Relaxed structures: Pnma SrNbO3(101) on Fm-3m Cu(100)

1 cell of SrNbO3(101) on 10 of Cu(100), with [010] along [01-2]; the film is strained by −0.6% and −0.9% in the plane and +0.6% along its normal. The learned potential PET-MAD placed the film on the substrate, for up to three pairs of terminations. DFT then relaxed up to 6 Å on each side of the interface, with the rest of the substrate held and the rest of the film rigid, and the same atoms of each slab alone.

The interface (70 Cu, 12 Nb, 36 O and 12 Sr atoms), relaxed in r2SCAN+rVV10:
130
Lattice="2.5239 7.5718 0 -7.5718 2.5239 0 0 0 35.84" pbc="T T F"
Cu -5.048 2.523 6.502
Cu -2.524 2.523 6.502
Cu 0 2.523 6.502
Cu -5.048 5.047 6.502
Cu -2.524 5.047 6.502
Cu 0 5.047 6.502
Cu -5.048 7.571 6.502
Cu -2.524 7.57 6.502
Cu 0 7.57 6.502
Cu 2.524 7.571 6.502
Cu -1.263 1.261 8.22
Cu -6.311 3.785 8.22
Cu -3.787 3.785 8.22
Cu -1.263 3.784 8.22
Cu 1.261 3.784 8.22
Cu -3.787 6.308 8.22
Cu -1.263 6.308 8.22
Cu 1.261 6.308 8.22
Cu -3.787 8.832 8.22
Cu -1.263 8.832 8.22
Cu 0.001 0.001 9.997
Cu -5.047 2.525 9.997
Cu -2.523 2.525 9.997
Cu 0.001 2.525 9.997
Cu -5.047 5.049 9.997
Cu -2.523 5.049 9.997
Cu 0.001 5.049 9.997
Cu -5.047 7.573 9.997
Cu -2.523 7.573 9.997
Cu 0.001 7.573 9.997
Cu -3.786 1.262 11.751
Cu -1.262 1.262 11.751
Cu -6.31 3.786 11.751
Cu -3.786 3.786 11.751
Cu -1.262 3.786 11.751
Cu 1.262 3.786 11.751
Cu -3.786 6.31 11.751
Cu -1.262 6.31 11.751
Cu 1.262 6.31 11.751
Cu -3.786 8.834 11.751
Cu 0.004 0.014 13.548
Cu -2.523 2.507 13.543
Cu -0.009 2.52 13.549
Cu -5.041 5.052 13.539
Cu -2.53 5.071 13.543
Cu -5.053 7.565 13.55
Cu 0.021 7.567 13.543
Cu -5.051 2.518 13.584
Cu 0.004 5.049 13.581
Cu -2.55 7.577 13.553
Cu -6.332 3.836 15.342
Cu -3.753 3.832 15.315
Cu -1.315 3.753 15.297
Cu -6.266 6.27 15.341
Cu -1.302 6.367 15.319
Cu -1.206 8.78 15.321
Cu 1.305 6.358 15.357
Cu -3.855 8.802 15.354
Cu -1.249 1.239 15.453
Cu -3.812 6.307 15.457
Cu -5.013 2.493 16.832
Cu -0.032 5.056 16.823
Cu -2.597 2.494 17.129
Cu -0.081 2.654 17.131
Cu -2.431 5.101 17.145
Cu -2.588 7.647 17.144
Cu -7.431 2.629 17.229
Cu -4.989 4.921 17.218
Cu -5.171 7.521 17.217
Cu 0.036 7.488 17.229
Nb -1.291 1.356 19.316
Nb -5.066 2.591 19.334
O -7.077 2.969 19.31
O -4.73 4.593 19.33
Nb -0.034 5.13 19.319
Nb -3.808 6.38 19.324
O 0.317 7.125 19.317
O -5.623 7.303 19.317
O -0.479 3.196 19.632
O -1.984 5.573 19.641
O -2.999 8.237 19.636
O -3.145 2.175 19.667
Sr -5.016 8.905 21.23
Sr -6.343 5.15 21.332
Sr -1.233 7.641 21.273
O -1.181 1.169 21.381
O -5.204 2.814 21.398
Sr -2.56 3.878 21.373
O 0.195 5.236 21.395
O -3.999 6.327 21.382
O -3.225 1.837 23.224
O -0.779 3.292 23.236
O -1.858 5.92 23.225
Nb -1.277 1.353 23.343
Nb -0.011 5.139 23.346
Nb -3.803 6.4 23.349
O -3.335 8.35 23.266
Nb -5.07 2.621 23.351
O -4.277 4.458 23.533
O -6.91 3.397 23.582
O -5.741 6.883 23.579
O 0.742 6.992 23.563
Sr -1.235 7.649 25.259
Sr -5.016 8.91 25.283
O -1.386 1.555 25.389
O -4.934 2.413 25.394
Sr -2.594 3.894 25.418
O -0.228 5.048 25.389
Sr -6.394 5.162 25.397
O -3.571 6.484 25.394
O -7.024 3.006 27.196
O -4.605 4.567 27.203
O 0.361 7.118 27.197
O -5.602 7.269 27.195
Nb -1.259 1.354 27.418
Nb -5.058 2.606 27.417
Nb 0.002 5.131 27.417
Nb -3.79 6.409 27.418
O -0.38 3.159 27.518
O -3.085 2.205 27.603
O -1.97 5.544 27.606
O -2.944 8.22 27.618
Sr -1.005 7.569 29.238
Sr -4.962 8.895 29.26
O -1.159 1.032 29.387
O -5.2 2.923 29.416
Sr -2.881 3.991 29.378
Sr -6.369 5.151 29.379
O 0.275 5.316 29.385
O -4.097 6.227 29.417

The strained slab of Pnma SrNbO3(101) alone (12 Nb, 36 O and 12 Sr atoms), relaxed in r2SCAN+rVV10:
60
Lattice="2.5239 7.5718 0 -7.5718 2.5239 0 0 0 24" pbc="T T F"
O -6.979 3.266 6.921
O -4.444 4.518 6.932
O -5.721 7.04 6.919
O 0.583 7.049 6.942
Nb -1.296 1.357 7.051
O -3.196 1.997 7.08
Nb -5.098 2.65 7.052
O -0.682 3.264 7.063
Nb -0.029 5.157 7.051
O -1.934 5.786 7.082
Nb -3.846 6.405 7.053
O -3.198 8.309 7.068
Sr -2.576 3.896 8.902
Sr -6.381 5.163 8.914
Sr -1.307 7.679 8.852
Sr -5.083 8.938 8.866
O -1.211 1.257 8.975
O -5.152 2.748 8.976
O 0.102 5.186 8.975
O -3.951 6.359 8.977
O -3.263 1.752 10.844
O -1.839 6.022 10.841
O -0.891 3.334 10.863
O -3.431 8.387 10.885
Nb -1.293 1.373 10.978
Nb -5.07 2.624 10.981
Nb -0.037 5.143 10.978
Nb -3.808 6.408 10.981
O -6.891 3.486 11.127
O -4.204 4.438 11.086
O -5.782 6.812 11.13
O 0.823 6.969 11.108
Sr -1.241 7.656 12.888
Sr -5.022 8.918 12.912
O -1.392 1.562 13.018
O -4.939 2.421 13.023
Sr -2.6 3.902 13.047
O -0.234 5.055 13.018
Sr -6.399 5.17 13.026
O -3.577 6.492 13.023
O -7.029 3.013 14.825
O -4.611 4.574 14.832
O 0.355 7.125 14.826
O -5.608 7.276 14.824
Nb -1.265 1.362 15.047
Nb -5.064 2.613 15.046
Nb -0.004 5.139 15.046
Nb -3.795 6.416 15.047
O -0.385 3.166 15.147
O -3.09 2.213 15.232
O -1.976 5.551 15.235
O -2.95 8.227 15.247
Sr -1.011 7.577 16.867
Sr -4.968 8.902 16.889
O -1.164 1.039 17.016
O -5.206 2.93 17.045
Sr -2.887 3.998 17.007
Sr -6.375 5.159 17.008
O 0.27 5.323 17.014
O -4.103 6.235 17.046

The interface (70 Cu, 12 Nb, 36 O and 12 Sr atoms), relaxed in r2SCAN+rVV10:
130
Lattice="2.5239 7.5718 0 -7.5718 2.5239 0 0 0 38.4" pbc="T T F"
Cu -5.048 2.523 7.379
Cu -2.524 2.523 7.379
Cu 0 2.523 7.379
Cu -5.048 5.047 7.379
Cu -2.524 5.047 7.379
Cu 0 5.047 7.379
Cu -5.048 7.571 7.379
Cu -2.524 7.57 7.379
Cu 0 7.57 7.379
Cu 2.524 7.571 7.379
Cu -1.263 1.261 9.097
Cu -6.311 3.785 9.097
Cu -3.787 3.785 9.097
Cu -1.263 3.784 9.097
Cu 1.261 3.784 9.097
Cu -3.787 6.308 9.097
Cu -1.263 6.308 9.097
Cu 1.261 6.308 9.097
Cu -3.787 8.832 9.097
Cu -1.263 8.832 9.097
Cu 0.001 0.001 10.875
Cu -5.047 2.525 10.875
Cu -2.523 2.525 10.875
Cu 0.001 2.525 10.875
Cu -5.047 5.049 10.875
Cu -2.523 5.049 10.875
Cu 0.001 5.049 10.875
Cu -5.047 7.573 10.875
Cu -2.523 7.573 10.875
Cu 0.001 7.573 10.875
Cu -3.786 1.262 12.629
Cu -1.262 1.262 12.629
Cu -6.31 3.786 12.629
Cu -3.786 3.786 12.629
Cu -1.262 3.786 12.629
Cu 1.262 3.786 12.629
Cu -3.786 6.31 12.629
Cu -1.262 6.31 12.629
Cu 1.262 6.31 12.629
Cu -3.786 8.834 12.629
Cu -0.003 0.003 14.436
Cu -5.043 2.522 14.442
Cu -2.527 2.525 14.433
Cu -0.002 2.526 14.435
Cu -5.043 5.049 14.432
Cu 0 5.05 14.44
Cu -2.531 5.051 14.438
Cu -5.047 7.57 14.431
Cu -2.526 7.572 14.434
Cu -0.004 7.579 14.434
Cu -6.302 3.796 16.221
Cu -1.281 3.785 16.226
Cu -6.286 6.305 16.237
Cu -1.285 6.332 16.234
Cu 1.263 6.32 16.226
Cu -3.782 8.813 16.23
Cu -3.784 1.264 16.261
Cu -1.279 1.271 16.253
Cu -3.781 3.794 16.256
Cu -3.791 6.308 16.271
Cu -7.554 2.527 17.939
Cu -0.011 5.052 17.891
Cu -5.068 2.526 17.975
Cu -2.529 2.537 18.034
Cu 0.006 2.539 17.972
Cu -5.039 5.031 18.045
Cu -2.512 5.065 18.046
Cu -5.065 7.579 18.036
Cu -0.004 7.562 18.027
Cu -2.541 7.581 18.051
Sr -0.722 0.878 20.736
Sr 0.093 4.796 20.792
Sr -4.334 2.063 20.879
Sr -3.813 6.114 20.952
O -1.974 3.03 21.147
O -6.233 5.134 21.136
O -0.487 7.454 21.149
O -5.171 8.326 21.138
O -4.148 3.994 22.723
O -1.664 5.388 22.747
O -2.814 7.992 22.717
O -6.784 2.888 22.845
Nb -2.202 3.458 22.975
Nb -6.025 4.751 22.97
Nb -0.934 7.254 22.974
Nb -4.772 8.515 22.97
O -2.825 1.568 23.347
O -5.213 6.571 23.291
O -0.294 2.941 23.381
O 0.902 6.524 23.389
Sr -0.9 0.928 24.942
Sr -4.711 2.198 24.972
O -2.361 3.708 25.012
O -5.849 4.512 25.015
O -1.219 7.151 25.012
O -4.479 8.597 25.014
Sr 0.261 4.745 25.052
Sr -3.529 6.01 25.09
O -0.404 2.579 26.922
O -5.613 6.704 26.933
O 1.029 6.876 26.916
O -3.107 1.662 26.97
Nb -2.217 3.471 27.049
Nb -5.991 4.72 27.048
Nb -0.957 7.253 27.048
Nb -4.724 8.518 27.048
O -6.364 2.747 27.149
O -1.303 5.267 27.126
O -4.013 4.369 27.169
O -2.932 7.611 27.177
O -2.152 3.37 29.063
O -6.058 4.814 29.062
O -0.842 7.288 29.063
O -4.84 8.48 29.062
Sr -0.926 0.935 29.16
Sr -4.716 2.196 29.167
Sr 0.312 4.727 29.2
Sr -3.469 5.989 29.204
O -6.628 2.837 30.984
Nb -2.201 3.456 31.011
O -4.103 4.087 30.979
Nb -5.997 4.739 31.009
O -1.584 5.362 30.987
Nb -0.931 7.264 31.011
O -2.833 7.895 30.977
Nb -4.74 8.515 31.009
O -2.83 1.571 31.08
O -0.31 2.844 31.085
O -5.347 6.616 31.075
O 0.947 6.614 31.088

The strained slab of Pnma SrNbO3(101) alone (12 Nb, 36 O and 12 Sr atoms), relaxed in r2SCAN+rVV10:
60
Lattice="2.5239 7.5718 0 -7.5718 2.5239 0 0 0 24" pbc="T T F"
O -2.158 3.209 6.993
O -6.091 5.013 7.005
O -0.746 7.432 6.993
O -4.981 8.353 7.006
Sr -1.002 0.964 7.071
Sr -4.565 2.153 7.087
Sr 0.262 4.751 7.14
Sr -3.69 6.066 7.161
O -6.841 2.911 8.82
O -4.189 3.939 8.809
O -1.777 5.429 8.763
O -2.812 8.069 8.805
Nb -2.235 3.487 8.954
Nb -6.03 4.741 8.954
Nb -0.978 7.259 8.954
Nb -4.766 8.532 8.955
O -0.284 3.036 9.131
O 0.854 6.449 9.136
O -2.713 1.535 9.153
O -5.194 6.569 9.161
Sr -0.938 0.943 10.996
Sr -4.726 2.207 11.01
O -2.322 3.648 10.96
O -5.926 4.565 10.962
O -1.148 7.183 10.96
O -4.573 8.609 10.962
Sr 0.267 4.748 11.079
Sr -3.532 6.014 11.112
O -3.115 1.669 12.932
O -0.411 2.586 12.885
O -5.621 6.711 12.896
O 1.021 6.883 12.879
Nb -2.225 3.478 13.011
Nb -5.998 4.726 13.01
Nb -0.965 7.26 13.011
Nb -4.732 8.525 13.01
O -6.371 2.754 13.112
O -4.021 4.376 13.132
O -1.311 5.273 13.089
O -2.94 7.617 13.139
O -2.159 3.377 15.026
O -6.066 4.821 15.024
O -0.85 7.295 15.025
O -4.847 8.487 15.025
Sr -0.934 0.942 15.123
Sr -4.724 2.203 15.13
Sr 0.304 4.734 15.163
Sr -3.477 5.996 15.167
O -6.636 2.843 16.946
O -4.11 4.093 16.942
O -1.592 5.368 16.95
O -2.841 7.901 16.939
O -2.838 1.577 17.043
O -0.318 2.85 17.048
Nb -2.208 3.463 16.973
Nb -6.005 4.746 16.972
O -5.354 6.623 17.038
Nb -0.939 7.27 16.974
Nb -4.748 8.522 16.972
O 0.939 6.62 17.05

The interface (70 Cu, 12 Nb, 36 O and 12 Sr atoms), relaxed in r2SCAN+rVV10:
130
Lattice="2.5239 7.5718 0 -7.5718 2.5239 0 0 0 38.4" pbc="T T F"
Cu -5.048 2.523 6.969
Cu -2.524 2.523 6.969
Cu 0 2.523 6.969
Cu -5.048 5.047 6.969
Cu -2.524 5.047 6.969
Cu 0 5.047 6.969
Cu -5.048 7.571 6.969
Cu -2.524 7.57 6.969
Cu 0 7.57 6.969
Cu 2.524 7.571 6.969
Cu -1.263 1.261 8.687
Cu -6.311 3.785 8.687
Cu -3.787 3.785 8.687
Cu -1.263 3.784 8.687
Cu 1.261 3.784 8.687
Cu -3.787 6.308 8.687
Cu -1.263 6.308 8.687
Cu 1.261 6.308 8.687
Cu -3.787 8.832 8.687
Cu -1.263 8.832 8.687
Cu 0.001 0.001 10.464
Cu -5.047 2.525 10.464
Cu -2.523 2.525 10.464
Cu 0.001 2.525 10.464
Cu -5.047 5.049 10.464
Cu -2.523 5.049 10.464
Cu 0.001 5.049 10.464
Cu -5.047 7.573 10.464
Cu -2.523 7.573 10.464
Cu 0.001 7.573 10.464
Cu -3.786 1.262 12.218
Cu -1.262 1.262 12.218
Cu -6.31 3.786 12.218
Cu -3.786 3.786 12.218
Cu -1.262 3.786 12.218
Cu 1.262 3.786 12.218
Cu -3.786 6.31 12.218
Cu -1.262 6.31 12.218
Cu 1.262 6.31 12.218
Cu -3.786 8.834 12.218
Cu -0.022 0.007 14.039
Cu -5.019 2.517 14.039
Cu -2.512 2.519 14.038
Cu -0.01 2.534 14.032
Cu -5.029 5.048 14.021
Cu -2.511 5.044 14.029
Cu -0.008 5.054 14.027
Cu -5.06 7.573 14.021
Cu -2.507 7.562 14.032
Cu -0.008 7.58 14.038
Cu -6.288 3.823 15.761
Cu -6.277 6.33 15.845
Cu -3.806 6.292 15.848
Cu -3.787 8.795 15.761
Cu -3.739 1.266 15.922
Cu -1.3 1.265 15.911
Cu -3.728 3.794 15.871
Cu -1.241 3.79 15.864
Cu -1.275 6.318 15.871
Cu 1.21 6.302 15.862
Cu -4.993 10.044 17.433
Cu 0.11 2.488 17.548
Cu -5.093 2.577 17.465
Cu 0.006 4.976 17.613
Cu -2.52 5.128 17.622
Cu -2.625 7.617 17.573
Cu -2.417 2.627 17.733
Cu -5.018 5.04 17.679
Cu -0.08 7.479 17.742
Cu -5.065 7.58 17.667
O -2.017 2.799 19.828
O -0.414 7.325 19.826
Sr -0.615 0.688 20.044
Sr -4.276 1.838 20.072
O -6.229 2.529 21.557
Nb -1.786 3.196 21.639
Nb -0.534 6.893 21.641
O 0.114 2.537 21.679
O 1.377 6.29 21.701
O -1.19 5.055 21.843
O -3.724 3.74 21.898
Nb -5.584 4.46 21.862
O -2.418 7.62 21.876
Nb -4.344 8.167 21.861
O -2.405 1.254 22.076
O -4.928 6.302 22.058
Sr 0.681 4.43 23.665
Sr -2.966 5.651 23.678
Sr -0.64 0.665 23.817
Sr -4.308 1.889 23.793
O -1.623 3.215 23.797
O -5.797 4.264 23.766
O -0.437 6.788 23.797
O -4.375 8.448 23.766
O -2.582 1.313 25.64
O -3.642 3.95 25.595
O -2.488 7.41 25.602
O -5.13 6.37 25.669
Nb -1.802 3.157 25.779
Nb -5.588 4.419 25.779
Nb -0.541 6.943 25.779
Nb -4.326 8.205 25.779
O -6.043 2.467 25.889
O -1.021 4.999 25.918
O 0.037 2.362 25.962
O 1.407 6.474 25.955
O -1.992 3.056 27.787
Sr 0.707 4.419 27.798
O -5.393 4.526 27.777
Sr -2.993 5.654 27.773
O -0.628 7.133 27.788
O -4.242 7.998 27.778
Sr -0.648 0.666 27.878
Sr -4.299 1.881 27.888
O -1.229 5.067 29.465
O -6.273 2.542 29.578
O 0.138 2.613 29.711
Nb -5.583 4.394 29.734
O 1.336 6.215 29.714
Nb -4.311 8.223 29.734
O -2.376 1.243 29.794
Nb -1.821 3.125 29.928
O -3.724 3.775 29.922
O -4.912 6.294 29.891
Nb -0.539 6.981 29.927
O -2.451 7.598 29.92
Sr 0.657 4.443 31.627
Sr -2.938 5.638 31.637
O -1.594 3.583 31.721
O -0.631 6.475 31.719

The strained slab of Pnma SrNbO3(101) alone (12 Nb, 36 O and 12 Sr atoms), relaxed in r2SCAN+rVV10:
60
Lattice="2.5239 7.5718 0 -7.5718 2.5239 0 0 0 25.6" pbc="T T F"
Sr -0.61 0.68 6.924
O -1.979 2.743 6.87
O -0.418 7.42 6.869
Sr -4.258 1.894 6.95
O -6.218 2.547 8.622
O 0.15 2.538 8.64
Nb -1.754 3.195 8.649
O 1.406 6.308 8.643
Nb -0.512 6.924 8.648
O -3.701 3.734 8.87
Nb -5.56 4.469 8.86
O -1.167 5.07 8.851
O -2.391 7.662 8.864
Nb -4.32 8.19 8.86
O -2.359 1.261 9.13
O -4.892 6.313 9.071
Sr 0.721 4.442 10.713
Sr -2.932 5.66 10.713
Sr -0.586 0.67 10.832
Sr -4.287 1.905 10.803
O -1.578 3.24 10.818
O -5.767 4.258 10.795
O -0.404 6.783 10.818
O -4.354 8.477 10.795
O -3.602 3.958 12.614
O -2.448 7.419 12.621
O -2.542 1.322 12.659
O -5.09 6.378 12.688
Nb -1.762 3.165 12.798
Nb -5.548 4.428 12.798
Nb -0.501 6.952 12.798
Nb -4.286 8.214 12.798
O -6.003 2.475 12.908
O -0.981 5.007 12.937
O 0.077 2.371 12.981
O 1.447 6.482 12.974
O -1.952 3.065 14.806
Sr 0.747 4.427 14.817
O -5.353 4.534 14.796
Sr -2.953 5.663 14.792
O -0.588 7.141 14.807
O -4.202 8.007 14.797
Sr -0.608 0.674 14.897
Sr -4.259 1.89 14.907
O -1.189 5.075 16.484
O -6.233 2.55 16.598
O 0.178 2.621 16.73
O 1.376 6.223 16.733
O -2.336 1.252 16.813
Nb -5.543 4.402 16.753
Nb -4.271 8.232 16.753
Nb -1.781 3.134 16.947
O -3.684 3.783 16.941
O -4.872 6.302 16.91
Nb -0.499 6.989 16.946
O -2.411 7.607 16.939
Sr 0.697 4.452 18.646
O -1.554 3.592 18.74
Sr -2.898 5.646 18.656
O -0.591 6.484 18.738
